Relaxed structures from a DFT study of Ga on B's site in Al7BN8 (Cm)

They can include metastable forms and reference structures, such as a clean host or a free molecule. Learned potentials proposed many of the starting structures, and made any amorphous part.

A periodic cell (Al105B14GaN120, charge -1, atomic moments summing to 0.3 μB), relaxed in r2SCAN:
240
Lattice="9.7746 -9.1373 5.2844 -9.7746 -9.1373 -5.2844 4.8652 -9.1373 -10.5552" pbc="T T T"
N -1.773 -19.923 -13.201
N -1.773 -16.661 -13.2
Al 0.051 -22.882 -13.123
Al -4.902 -16.728 -13.144
Al 0.051 -13.698 -13.123
N 0.824 -21.359 -12.273
Ga -2.396 -18.292 -12.283
N 0.59 -18.292 -12.259
N -4.247 -15.244 -12.266
Al -2.402 -15.17 -12.261
N 0.822 -15.223 -12.272
N 2.976 -21.34 -10.671
N 2.975 -15.236 -10.669
N -1.92 -12.194 -10.676
N 3.114 -24.382 -10.522
Al 0.115 -21.337 -10.521
Al 4.869 -21.337 -10.538
Al 0.03 -18.293 -10.482
N 3.108 -18.289 -10.524
Al -4.909 -15.246 -10.545
N -1.77 -15.249 -10.523
Al 0.114 -15.244 -10.52
Al 4.866 -15.24 -10.54
Al -0.024 -12.198 -10.543
N 3.114 -12.198 -10.521
Al 4.863 -9.155 -10.535
N -1.839 -18.292 -10.401
N 5.483 -25.926 -9.62
Al 2.48 -22.885 -9.632
N 5.487 -22.837 -9.62
N 0.627 -19.811 -9.606
Al 2.5 -19.795 -9.623
N 5.477 -19.832 -9.621
N 0.627 -16.773 -9.607
Al 2.5 -16.784 -9.623
N -4.293 -16.745 -9.621
Al -2.407 -16.713 -9.566
N 5.477 -16.741 -9.622
N -4.281 -13.747 -9.632
Al -2.4 -13.744 -9.632
N 0.596 -13.695 -9.622
Al 2.479 -13.694 -9.628
N 5.487 -13.743 -9.621
N 0.586 -10.698 -9.629
Al 2.462 -10.705 -9.638
N 5.485 -10.661 -9.621
Al -4.822 -13.714 -7.856
Al -4.822 -10.686 -7.856
Al 4.873 -10.719 -7.861
N 3.021 -22.984 -7.79
Al 4.936 -22.862 -7.844
N 7.908 -22.679 -7.781
N 7.906 -19.928 -7.789
Al 0.066 -19.831 -7.834
Al 4.94 -19.8 -7.841
Al 9.823 -19.819 -7.842
N 3.028 -19.68 -7.778
N 3.027 -16.897 -7.778
Al 0.065 -16.75 -7.835
Al 4.939 -16.777 -7.842
Al 9.823 -16.761 -7.841
N 7.906 -16.649 -7.784
N -1.856 -13.851 -7.788
N 7.908 -13.899 -7.782
Al 0.058 -13.733 -7.844
Al 4.934 -13.719 -7.846
N 3.02 -13.594 -7.785
N -6.737 -10.803 -7.795
N 2.982 -10.83 -7.794
Al 0.06 -10.664 -7.847
N -1.856 -10.547 -7.793
N 2.98 -7.476 -7.794
N -1.856 -16.617 -7.746
N 0.652 -21.341 -6.974
Al 2.494 -21.336 -6.974
N 5.692 -21.33 -7.002
B 7.329 -21.32 -6.996
N 10.417 -21.328 -6.975
N 0.808 -18.29 -6.998
B 2.445 -18.289 -6.982
N 5.529 -18.288 -6.979
Al 7.368 -18.29 -6.97
N 10.576 -18.29 -6.997
B 7.328 -15.257 -6.993
N 10.417 -15.252 -6.975
N -4.073 -15.242 -7
B -2.435 -15.245 -6.973
N 0.65 -15.24 -6.972
Al 2.492 -15.244 -6.971
N 5.692 -15.248 -7.002
Al 7.372 -12.273 -6.975
B -7.315 -12.21 -7.002
N -4.228 -12.201 -6.998
Al -2.387 -12.199 -6.98
N 0.798 -12.202 -6.999
B 2.425 -12.198 -6.992
N 5.528 -12.202 -6.982
N -4.069 -9.153 -7.014
B -2.435 -9.152 -6.998
N 0.653 -9.151 -6.988
Al 2.498 -9.153 -6.976
N 5.424 -9.156 -7.002
N 2.971 -18.288 -5.389
N 12.736 -18.291 -5.383
N -1.911 -15.238 -5.38
N 7.855 -15.247 -5.39
N -6.784 -12.224 -5.435
N 2.965 -12.194 -5.392
N -1.895 -9.152 -5.41
N 2.966 -6.108 -5.396
Al 4.87 -18.288 -5.261
Al -0.012 -15.242 -5.256
Al 9.751 -15.245 -5.259
Al -4.882 -12.2 -5.281
Al 4.865 -12.196 -5.262
Al -4.747 -9.154 -5.254
Al -0.003 -9.15 -5.27
N 3.129 -21.335 -5.245
Al 5.006 -21.334 -5.244
Al 0.123 -18.288 -5.238
N 8.003 -18.289 -5.242
Al 9.877 -18.29 -5.242
N 3.128 -15.24 -5.242
Al 5.005 -15.243 -5.243
N -1.756 -12.204 -5.249
Al 0.116 -12.203 -5.244
N 8.006 -12.194 -5.239
N -6.635 -9.155 -5.246
N 3.068 -9.15 -5.22
Al 4.928 -9.153 -5.209
Al 0.117 -6.097 -5.248
Al 2.493 -19.841 -4.353
Al 7.372 -19.784 -4.351
Al 7.372 -16.795 -4.35
Al 2.493 -16.736 -4.351
Al 12.238 -16.739 -4.354
Al 2.489 -13.745 -4.355
Al -7.271 -10.695 -4.417
N -4.239 -10.703 -4.376
Al -2.368 -10.698 -4.369
Al -7.272 -7.615 -4.416
N -4.239 -7.606 -4.374
Al -2.367 -7.605 -4.37
Al 2.491 -4.558 -4.359
N 0.611 -19.836 -4.344
N 5.491 -19.787 -4.347
Al -2.391 -16.792 -4.347
N 5.491 -16.79 -4.346
N 0.61 -16.742 -4.342
N 10.362 -16.744 -4.345
N -4.28 -13.694 -4.345
Al -2.395 -13.69 -4.35
N 0.608 -13.744 -4.342
N 5.492 -13.694 -4.346
Al 7.374 -13.698 -4.347
N 10.372 -13.748 -4.34
N 0.589 -10.654 -4.342
Al 2.466 -10.653 -4.342
N 5.484 -10.698 -4.339
Al 7.369 -10.732 -4.28
N 0.59 -7.643 -4.344
Al 2.467 -7.646 -4.345
N 0.611 -4.558 -4.345
Al 0.072 -16.777 -2.564
Al 4.954 -16.755 -2.57
Al 9.834 -16.777 -2.564
Al 0.07 -13.709 -2.566
Al 4.951 -13.725 -2.568
Al 9.832 -13.708 -2.563
Al -4.755 -10.715 -2.6
Al 0.057 -10.68 -2.562
Al 4.942 -10.664 -2.558
Al -4.755 -7.594 -2.599
Al 0.054 -7.614 -2.566
Al 4.942 -7.635 -2.558
Al 0.07 -4.591 -2.571
N -1.845 -16.898 -2.505
N 7.919 -16.895 -2.508
N 3.038 -16.631 -2.509
N 3.034 -13.837 -2.514
N -1.845 -13.595 -2.509
N 7.919 -13.59 -2.503
N -1.86 -10.802 -2.507
N 7.922 -10.824 -2.462
N 3.03 -10.536 -2.505
N 3.028 -7.751 -2.506
N -1.862 -7.5 -2.506
N -1.843 -4.709 -2.507
N 3.037 -4.458 -2.52
N 0.662 -18.29 -1.698
Al 2.506 -18.287 -1.701
Al -2.381 -15.246 -1.699
N 0.82 -15.24 -1.724
B 2.459 -15.225 -1.715
N 5.545 -15.24 -1.712
Al 7.386 -15.243 -1.696
N 10.573 -15.238 -1.719
B 12.2 -15.242 -1.712
B -2.422 -12.213 -1.703
N 0.656 -12.194 -1.704
Al 2.498 -12.188 -1.697
N 5.703 -12.196 -1.717
B 7.341 -12.196 -1.689
Al -2.405 -9.151 -1.697
Al 7.385 -9.153 -1.676
N 0.815 -9.144 -1.726
B 2.451 -9.138 -1.712
N 5.542 -9.149 -1.701
B -2.424 -6.089 -1.702
N 0.657 -6.103 -1.705
Al 2.498 -6.102 -1.699
Al -2.381 -3.058 -1.698
N 0.821 -3.062 -1.726
N 2.99 -15.22 -0.147
N 7.865 -12.204 -0.096
N 2.983 -9.145 -0.114
Al 0.126 -15.242 0.032
Al 4.892 -15.243 0.006
N 8.02 -15.236 0.034
N 3.134 -12.189 0.033
Al 5.012 -12.197 0.038
Al 9.764 -12.198 0.026
Al 4.882 -9.152 0.019
Al 0.125 -9.15 0.031
N 3.133 -6.112 0.031
Al 5.011 -6.106 0.038
Al 0.125 -3.066 0.028
N 8.02 -9.152 0.051
Al 7.38 -13.751 0.935
Al 2.503 -13.682 0.921
N 5.495 -13.747 0.939
Al 2.496 -10.694 0.921
N 5.502 -10.65 0.937
Al 7.384 -10.649 0.937
N 5.5 -7.652 0.937
Al 2.495 -7.603 0.926
Al 2.502 -4.621 0.922
Al 9.846 -10.664 2.718
N 7.93 -10.545 2.78
B 7.345 -9.152 3.576

A periodic cell (Al42B5GaN48, charge -2), relaxed in r2SCAN:
96
Lattice="9.7657 0 0.0055 4.8829 -9.1373 0.0027 -0.0177 0 -10.5579" pbc="T T T"
N 12.874 -6.085 -10.536
Al 4.978 -6.049 -10.549
N 7.991 -3.016 -10.54
Al 9.862 -3.05 -10.543
Al 7.377 -7.584 -9.756
Al 2.494 -1.515 -9.762
N 5.486 -7.607 -9.673
N 10.394 -7.58 -9.68
Al 12.254 -7.583 -9.673
N 5.511 -1.516 -9.686
Al 7.371 -1.516 -9.677
N 10.369 -1.491 -9.669
Al 2.47 -4.611 -9.634
N 10.353 -4.592 -9.629
N 5.47 -4.507 -9.634
Al 7.353 -4.489 -9.628
N 8.009 -7.463 -8.011
N 3.131 -1.64 -8.018
Al 4.889 -7.573 -7.902
Al 9.869 -7.573 -7.897
Al 4.935 -4.563 -7.862
Al 9.818 -4.536 -7.857
Al 4.989 -1.522 -7.901
Al 9.774 -1.527 -7.898
N 12.744 -7.466 -7.816
N 3.022 -4.727 -7.792
N 7.907 -4.373 -7.787
N 7.862 -1.635 -7.82
N 5.418 -9.117 -7.065
N 10.365 -9.116 -6.968
Al 12.242 -9.12 -6.963
N 5.54 -6.084 -7.022
N 10.595 -6.052 -7.021
B 12.218 -6.071 -7.012
Al 7.387 -6.037 -7.012
Al 2.505 -3.061 -7.017
N 5.71 -3.045 -7.026
B 7.333 -3.029 -7.015
N 10.423 -3.016 -7.015
Ga 7.459 -9.124 -6.885
N 12.775 -6.075 -5.41
N 7.89 -3.024 -5.415
Al 4.979 -9.117 -5.266
Al 4.901 -6.082 -5.296
N 8.013 -6.091 -5.261
Al 9.901 -6.069 -5.272
N 3.131 -3.005 -5.265
Al 5.019 -3.031 -5.277
Al 9.782 -3.014 -5.289
N 12.878 -9.12 -5.233
Al 9.666 -9.116 -5.146
N 5.521 -7.577 -4.369
N 10.431 -7.566 -4.377
Al 12.268 -7.618 -4.361
N 5.503 -4.581 -4.375
Al 7.388 -4.564 -4.373
Al 2.506 -4.531 -4.379
N 10.387 -4.516 -4.374
N 5.545 -1.531 -4.383
Al 7.383 -1.484 -4.362
N 10.405 -1.519 -4.365
Al 7.406 -7.519 -4.196
Al 2.523 -1.575 -4.2
N 8.275 -9.116 -3.851
Al 4.988 -7.588 -2.575
Al 9.739 -7.623 -2.636
Al 9.823 -4.579 -2.59
Al 4.94 -4.518 -2.591
Al 4.856 -1.478 -2.639
Al 9.874 -1.509 -2.571
N 12.833 -7.738 -2.523
N 7.916 -4.58 -2.542
N 3.033 -4.52 -2.549
N 7.954 -1.362 -2.526
N 7.861 -7.204 -2.381
N 2.979 -1.897 -2.387
Al 7.484 -9.119 -1.93
N 5.605 -9.116 -1.763
N 10.606 -9.119 -1.767
B 12.236 -9.119 -1.751
N 10.413 -6.103 -1.741
Al 12.252 -6.12 -1.713
N 5.67 -6.016 -1.726
B 7.336 -5.973 -1.677
B 2.453 -3.128 -1.68
N 10.555 -3.082 -1.721
N 5.531 -2.994 -1.742
Al 7.369 -2.979 -1.718
N 8.022 -9.117 -0.079
N 12.789 -9.119 -0.14
N 7.857 -5.982 -0.119
N 2.973 -3.117 -0.122
Al 4.929 -9.118 -0.046
Al 9.898 -9.116 -0.025
Al 9.756 -6.079 -0.024
Al 4.871 -3.02 -0.027

A periodic cell (Al42B5GaN48, charge -1, atomic moments summing to 0.4 μB), relaxed in r2SCAN:
96
Lattice="9.7657 0 0.0055 4.8829 -9.1373 0.0027 -0.0177 0 -10.5579" pbc="T T T"
Al 9.871 -9.127 -10.538
Al 4.992 -6.092 -10.541
N 12.886 -6.084 -10.53
Al 9.883 -3.05 -10.546
N 3.107 -0.004 -10.514
Al 7.364 -7.604 -9.679
N 10.382 -7.579 -9.658
Al 12.247 -7.575 -9.652
Al 7.37 -4.524 -9.679
Al 2.487 -1.546 -9.693
N 5.505 -1.543 -9.679
Al 7.373 -1.549 -9.703
N 5.479 -7.635 -9.627
Al 2.486 -4.604 -9.644
N 10.371 -4.588 -9.626
N 5.487 -4.544 -9.643
N 10.37 -1.507 -9.629
Al 4.873 -7.578 -7.866
Al 9.885 -7.578 -7.876
N 8.003 -7.512 -7.915
Al 4.943 -4.586 -7.865
Al 9.823 -4.543 -7.852
N 3.122 -1.63 -7.928
Al 5.005 -1.555 -7.896
Al 9.754 -1.562 -7.867
N 12.741 -7.481 -7.794
N 3.029 -4.739 -7.797
N 7.91 -4.404 -7.838
N 7.858 -1.644 -7.848
N 5.43 -9.136 -7.015
N 5.537 -6.095 -7
N 10.588 -6.067 -6.999
B 12.211 -6.091 -6.995
Al 7.381 -6.009 -6.984
Al 2.49 -3.114 -6.981
N 5.694 -3.066 -7.027
B 7.328 -3.048 -7.042
N 10.414 -3.036 -6.979
Ga 2.501 -0.003 -7.005
N 5.488 -0.001 -6.994
Al 7.36 -0.014 -6.969
N 7.851 -3.041 -5.519
N 12.76 -6.096 -5.392
Al 4.894 -6.089 -5.272
N 3.135 -3.041 -5.254
Al 5.022 -3.049 -5.259
Al 4.932 -9.135 -5.223
N 8.005 -6.071 -5.245
Al 9.885 -6.085 -5.247
Al 9.733 -3.039 -5.241
Al 4.94 -0.005 -5.212
N 7.952 -0.021 -5.22
N 7.95 -9.132 -5.129
N 5.514 -4.593 -4.363
Al 2.504 -4.544 -4.364
N 10.395 -4.548 -4.362
N 10.387 -1.527 -4.354
N 5.49 -7.592 -4.348
N 10.392 -7.612 -4.334
Al 12.26 -7.638 -4.341
Al 7.379 -7.546 -4.292
Al 7.415 -4.53 -4.332
Al 2.5 -1.577 -4.295
Al 7.412 -1.569 -4.311
N 5.526 -1.526 -4.339
Al 4.948 -7.636 -2.565
Al 9.836 -7.578 -2.561
Al 4.985 -4.564 -2.583
Al 9.795 -4.537 -2.596
Al 4.984 -1.535 -2.566
Al 9.792 -1.548 -2.582
N 12.804 -7.699 -2.506
N 7.923 -7.502 -2.474
N 7.892 -4.816 -2.472
N 3.064 -4.442 -2.53
N 3.06 -1.678 -2.479
N 7.894 -1.263 -2.45
Al 7.44 -3.046 -1.808
N 10.572 -9.109 -1.727
B 12.226 -9.099 -1.704
N 5.692 -6.111 -1.726
B 7.349 -6.113 -1.703
N 10.426 -6.053 -1.719
Al 12.265 -6.063 -1.702
B 2.483 -3.058 -1.716
N 5.58 -3.053 -1.727
N 10.62 -3.047 -1.722
N 0.661 -0.022 -1.72
Al 2.502 -0.021 -1.697
N 12.762 -9.108 -0.102
N 7.868 -6.085 -0.126
N 3.006 -3.076 -0.143
Al 9.767 -6.077 -0.006
Al 4.907 -3.051 -0.021
N 8.032 -3.044 -0.029
Al 0.009 -0.003 -0.001

A periodic cell (Al42B5GaN48), relaxed in HSE06:
96
Lattice="9.7657 0 0.0055 4.8829 -9.1373 0.0027 -0.0177 0 -10.5579" pbc="T T T"
Al -0.005 0 -10.554
Al 5.005 -6.085 -10.54
N 12.898 -6.091 -10.536
Al 9.888 -3.053 -10.537
N 8.015 -3.046 -10.538
N 3.12 0 -10.523
Al 5.004 0 -10.54
Al 7.371 -7.597 -9.695
N 10.39 -7.587 -9.664
Al 12.255 -7.585 -9.664
N 5.507 -1.551 -9.668
Al 7.372 -1.553 -9.667
Al 2.489 -1.541 -9.698
N 5.485 -7.632 -9.632
Al 2.485 -4.614 -9.645
N 10.368 -4.596 -9.627
N 5.486 -4.541 -9.629
Al 7.369 -4.523 -9.642
N 10.368 -1.505 -9.629
Al 4.875 -7.579 -7.869
Al 9.891 -7.58 -7.882
N 8.006 -7.509 -7.928
Al 4.945 -4.588 -7.853
Al 9.827 -4.55 -7.85
N 3.124 -1.629 -7.931
Al 5.008 -1.559 -7.885
Al 9.758 -1.558 -7.866
N 12.74 -7.479 -7.802
N 3.028 -4.748 -7.795
N 7.911 -4.39 -7.792
N 7.858 -1.659 -7.805
N 5.537 -6.1 -6.996
N 10.595 -6.07 -7
B 12.209 -6.09 -7.002
Al 7.38 -6.021 -6.988
Al 2.497 -3.117 -6.991
N 5.712 -3.068 -7.003
B 7.326 -3.048 -7.004
N 10.42 -3.037 -6.994
N 0.555 0 -7.019
Ga 2.504 0 -7.016
N 5.487 0 -6.99
Al 7.358 0 -6.973
N 12.748 -6.095 -5.398
N 7.866 -3.043 -5.401
Al 4.879 -6.098 -5.277
N 8.008 -6.095 -5.254
Al 9.891 -6.088 -5.25
Al 5.008 -3.051 -5.253
N 3.126 -3.043 -5.257
Al 9.762 -3.041 -5.274
Al 0.054 0 -5.229
Al 4.924 0 -5.215
N 7.955 -0.001 -5.23
N 3.053 -0.001 -5.136
N 5.497 -4.6 -4.359
Al 7.379 -4.594 -4.367
Al 2.497 -4.544 -4.37
N 10.38 -4.538 -4.357
N 5.487 -7.594 -4.347
Al 7.375 -7.557 -4.296
N 10.391 -7.614 -4.333
Al 12.258 -7.632 -4.344
Al 2.492 -1.582 -4.299
N 5.509 -1.523 -4.336
Al 7.375 -1.507 -4.346
N 10.369 -1.543 -4.345
Al 4.959 -7.625 -2.565
Al 9.846 -7.593 -2.562
Al 4.963 -4.562 -2.582
Al 9.846 -4.577 -2.579
Al 4.964 -1.545 -2.565
Al 9.842 -1.513 -2.562
N 12.809 -7.747 -2.503
N 7.926 -7.458 -2.475
N 7.928 -4.691 -2.527
N 3.045 -4.448 -2.53
N 3.043 -1.68 -2.478
N 7.928 -1.391 -2.506
N 5.717 -6.088 -1.735
B 7.354 -6.078 -1.713
N 10.439 -6.08 -1.71
Al 12.277 -6.089 -1.7
B 2.471 -3.06 -1.715
N 5.556 -3.057 -1.713
Al 7.394 -3.049 -1.703
N 10.6 -3.05 -1.732
N 0.675 0 -1.712
Al 2.513 0 -1.698
N 5.714 0 -1.738
B 7.348 0 -1.718
N 7.868 -6.06 -0.15
N 2.985 -3.079 -0.153
N 7.881 -0.001 -0.13
Al 9.769 -6.085 -0.002
Al 4.886 -3.054 -0.005

A periodic cell (Al42B5GaN48, charge -1, net moment 1 μB), relaxed in HSE06:
96
Lattice="9.7657 0 0.0055 4.8829 -9.1373 0.0027 -0.0177 0 -10.5579" pbc="T T T"
Al 5.002 -6.088 -10.552
N 7.992 -9.133 -10.511
N 8.005 -3.053 -10.532
Al 9.878 -3.045 -10.539
Al 4.992 -0.011 -10.541
Al 7.37 -7.592 -9.693
N 10.387 -7.592 -9.677
Al 12.256 -7.587 -9.702
Al 2.487 -4.615 -9.683
N 5.498 -1.558 -9.66
Al 7.364 -1.563 -9.654
Al 2.482 -1.534 -9.683
N 5.484 -7.63 -9.632
N 10.367 -4.593 -9.64
N 5.487 -4.548 -9.63
Al 7.368 -4.532 -9.641
N 10.361 -1.501 -9.623
Al 4.87 -7.574 -7.87
Al 9.89 -7.581 -7.893
N 8.003 -7.51 -7.926
Al 4.941 -4.594 -7.855
Al 9.827 -4.551 -7.862
N 3.12 -1.626 -7.916
Al 5.004 -1.56 -7.878
Al 9.755 -1.559 -7.862
N 12.738 -7.489 -7.844
N 3.026 -4.74 -7.839
N 7.91 -4.392 -7.791
N 7.855 -1.662 -7.793
Ga 7.384 -9.136 -7.002
N 10.37 -9.135 -6.99
Al 12.243 -9.124 -6.965
N 5.533 -6.101 -6.985
N 10.582 -6.07 -7.025
B 12.212 -6.091 -7.043
Al 7.375 -6.022 -6.979
Al 2.5 -3.132 -6.987
N 5.71 -3.07 -7.001
B 7.329 -3.046 -6.998
N 10.422 -3.041 -6.997
N 0.55 0.001 -7.018
N 12.731 -6.097 -5.524
N 7.872 -3.041 -5.401
N 8.018 -6.097 -5.252
Al 9.908 -6.089 -5.257
Al 5.005 -3.053 -5.25
Al 9.773 -3.048 -5.271
Al 9.821 -9.133 -5.208
N 12.833 -9.116 -5.217
Al 4.849 -6.099 -5.25
N 3.123 -3.068 -5.247
Al 0.048 -0.001 -5.226
N 3.063 -0.006 -5.133
N 5.5 -7.608 -4.355
N 5.51 -4.591 -4.364
Al 7.386 -4.596 -4.362
N 10.395 -4.543 -4.36
Al 7.382 -7.56 -4.29
N 10.406 -7.612 -4.336
Al 12.293 -7.568 -4.307
Al 2.531 -4.609 -4.334
Al 2.495 -1.593 -4.294
N 5.509 -1.526 -4.336
Al 7.378 -1.498 -4.342
N 10.37 -1.545 -4.346
Al 4.911 -7.596 -2.581
Al 9.869 -7.601 -2.562
Al 4.916 -4.594 -2.595
Al 9.868 -4.573 -2.58
Al 4.954 -1.558 -2.562
Al 9.834 -1.503 -2.561
N 7.942 -7.454 -2.472
N 7.943 -4.701 -2.524
N 3.012 -4.316 -2.471
N 3.037 -1.641 -2.474
N 7.923 -1.434 -2.504
N 12.776 -7.88 -2.444
Al 12.321 -6.091 -1.807
N 5.548 -9.118 -1.716
Al 7.387 -9.117 -1.694
N 5.74 -6.09 -1.729
B 7.366 -6.08 -1.715
N 10.462 -6.083 -1.723
N 5.547 -3.079 -1.719
Al 7.385 -3.074 -1.703
B 2.469 -3.024 -1.706
N 10.581 -3.027 -1.724
N 5.696 -0.028 -1.729
B 7.345 -0.041 -1.706
N 7.883 -6.061 -0.146
N 2.982 -3.052 -0.133
N 7.876 -0.031 -0.11
Al 4.89 -9.135 0.001
Al 9.786 -6.086 -0.02
N 12.915 -6.093 -0.028
Al 4.882 -3.059 -0.009

A periodic cell (Al42B5GaN48, charge -2), relaxed in HSE06:
96
Lattice="9.7657 0 0.0055 4.8829 -9.1373 0.0027 -0.0177 0 -10.5579" pbc="T T T"
Al 9.868 -9.128 -10.539
Al 4.988 -6.108 -10.542
N 12.881 -6.088 -10.523
N 3.102 -0.016 -10.507
Al 7.363 -7.619 -9.664
N 5.487 -4.556 -9.655
Al 7.374 -4.531 -9.718
Al 2.489 -1.56 -9.693
Al 7.377 -1.557 -9.742
N 5.505 -1.549 -9.691
N 5.476 -7.648 -9.619
N 10.378 -7.583 -9.65
Al 12.245 -7.575 -9.638
Al 2.488 -4.606 -9.642
N 10.374 -4.593 -9.63
N 10.372 -1.519 -9.631
Al 4.872 -7.588 -7.858
Al 9.887 -7.586 -7.868
N 8.003 -7.521 -7.897
Al 4.948 -4.595 -7.875
Al 9.824 -4.547 -7.854
N 7.911 -4.415 -7.878
N 3.12 -1.635 -7.925
Al 5.008 -1.565 -7.907
N 7.855 -1.648 -7.889
Al 9.75 -1.575 -7.87
N 12.739 -7.483 -7.778
N 3.031 -4.753 -7.793
N 5.693 -3.075 -7.053
B 7.334 -3.057 -7.087
N 5.542 -6.101 -7.002
N 10.595 -6.075 -6.997
B 12.217 -6.101 -6.988
Al 7.388 -5.997 -6.976
Al 2.492 -3.124 -6.975
N 10.416 -3.044 -6.976
N 0.552 -0.011 -7.018
Ga 2.505 -0.01 -6.994
N 5.494 -0.015 -6.995
Al 7.369 -0.039 -6.962
N 7.838 -3.048 -5.626
N 12.766 -6.108 -5.398
Al 4.905 -6.092 -5.269
Al 5.048 -3.057 -5.266
N 3.149 -3.048 -5.255
N 8.009 -6.053 -5.234
Al 9.888 -6.087 -5.243
Al 9.703 -3.046 -5.224
N 7.952 -0.052 -5.209
Al 0.048 -0.011 -5.222
Al 4.954 -0.018 -5.206
N 7.959 -9.134 -5.127
N 5.524 -4.599 -4.365
N 10.411 -4.559 -4.366
Al 2.515 -4.55 -4.36
N 10.403 -1.531 -4.359
Al 12.266 -7.659 -4.337
N 5.492 -7.602 -4.349
N 10.396 -7.619 -4.334
Al 7.386 -7.538 -4.287
Al 7.45 -4.46 -4.288
Al 7.448 -1.652 -4.269
Al 2.511 -1.584 -4.288
N 5.539 -1.537 -4.34
Al 4.944 -7.656 -2.562
Al 9.831 -7.574 -2.558
Al 5.012 -4.578 -2.583
Al 9.752 -4.521 -2.608
Al 9.748 -1.58 -2.596
Al 5.012 -1.539 -2.566
N 12.801 -7.675 -2.5
N 7.919 -7.54 -2.466
N 3.079 -4.438 -2.524
N 3.077 -1.695 -2.472
N 7.868 -4.921 -2.429
N 7.871 -1.174 -2.407
Al 7.478 -3.055 -1.915
N 10.567 -9.093 -1.718
B 12.226 -9.066 -1.694
B 7.35 -6.161 -1.692
N 5.688 -6.144 -1.718
N 10.423 -6.046 -1.721
Al 12.262 -6.048 -1.702
B 2.494 -3.065 -1.722
N 5.6 -3.063 -1.735
N 10.647 -3.056 -1.725
N 0.658 -0.046 -1.723
Al 2.498 -0.05 -1.696
N 12.76 -9.089 -0.089
N 7.866 -6.119 -0.114
N 3.015 -3.084 -0.145
N 8.037 -3.052 -0.074
Al 9.764 -6.083 -0.011
Al 4.919 -3.06 -0.038
Al 9.904 -3.058 -0.005
Al 9.771 -0.013 0

A periodic cell (Al42B5GaN48, charge +2), relaxed in HSE06:
96
Lattice="9.7657 0 0.0055 4.8829 -9.1373 0.0027 -0.0177 0 -10.5579" pbc="T T T"
N 7.998 -9.109 -10.537
Al 9.89 -9.133 -10.53
Al 14.613 -9.119 -10.542
Al 4.994 -6.069 -10.542
N 12.894 -6.083 -10.528
Al 4.875 -3.057 -10.548
Al 9.855 -3.062 -10.542
N 7.994 -3.021 -10.533
Al 2.401 -1.52 -9.973
Al 7.36 -7.54 -9.753
N 10.376 -7.573 -9.684
Al 12.234 -7.569 -9.673
Al 7.329 -1.545 -9.651
N 5.484 -7.621 -9.64
Al 2.474 -4.616 -9.63
N 10.36 -4.585 -9.631
N 5.491 -4.539 -9.622
Al 7.368 -4.502 -9.636
N 5.422 -1.548 -9.599
N 10.382 -1.503 -9.623
N 8.018 -7.402 -7.995
Al 4.82 -7.506 -7.903
Al 9.917 -7.538 -7.903
Al 9.836 -4.527 -7.853
Al 9.741 -1.555 -7.866
N 12.726 -7.411 -7.817
N 3.038 -4.682 -7.795
Al 4.949 -4.557 -7.849
N 7.925 -4.345 -7.792
N 7.855 -1.643 -7.809
Al 5.11 -1.507 -7.773
Ga 7.206 -8.88 -7.178
N 3.266 -1.424 -7.207
N 5.347 -9.084 -7.047
N 10.486 -9.054 -7.025
Al 12.32 -9.089 -6.982
N 5.536 -6.081 -6.994
B 12.193 -6.086 -6.998
N 10.597 -6.039 -7
Al 7.371 -5.949 -7.01
N 5.736 -3.068 -6.973
B 7.34 -3.038 -6.999
N 10.439 -3.009 -6.992
Al 2.495 -3.147 -6.855
N 3.198 -0.549 -5.701
N 12.728 -6.148 -5.381
N 7.888 -3.038 -5.4
Al 4.855 -6.105 -5.285
N 8.008 -6.088 -5.277
Al 9.893 -6.108 -5.261
Al 9.772 -3.053 -5.271
Al 5.008 -0.076 -5.307
N 3.146 -3.212 -5.162
Al 5.013 -3.095 -5.227
Al 0.045 -0.019 -5.229
N 7.962 -0.013 -5.22
N 10.322 -7.677 -4.362
N 5.514 -7.624 -4.351
Al 7.391 -4.552 -4.373
N 10.395 -1.546 -4.352
Al 12.22 -7.671 -4.341
N 5.52 -4.643 -4.343
N 10.357 -4.565 -4.348
Al 12.232 -4.643 -4.307
Al 2.494 -1.725 -4.335
N 5.525 -1.554 -4.336
Al 7.386 -1.518 -4.341
Al 7.292 -7.297 -4.161
Al 4.928 -7.635 -2.552
Al 9.861 -7.619 -2.565
Al 4.956 -4.559 -2.574
Al 9.83 -4.588 -2.574
Al 4.968 -1.55 -2.571
Al 9.845 -1.517 -2.566
N 12.79 -7.751 -2.505
N 7.949 -7.485 -2.478
N 7.913 -4.688 -2.525
N 3.032 -4.457 -2.492
N 3.044 -1.659 -2.515
N 7.933 -1.389 -2.502
Al 7.386 -9.131 -1.74
N 5.712 -6.09 -1.739
N 10.429 -6.094 -1.724
Al 12.263 -6.1 -1.68
B 7.331 -6.005 -1.687
B 2.452 -3.107 -1.744
N 5.546 -3.055 -1.702
N 10.6 -3.056 -1.732
Al 7.382 -3.033 -1.7
N 0.667 -0.004 -1.703
N 5.712 -0.017 -1.731
B 7.337 -0.016 -1.715
N 7.864 -6.019 -0.183
N 2.995 -3.092 -0.147
N 7.858 -0.003 -0.115
Al 9.768 -6.072 -0.014
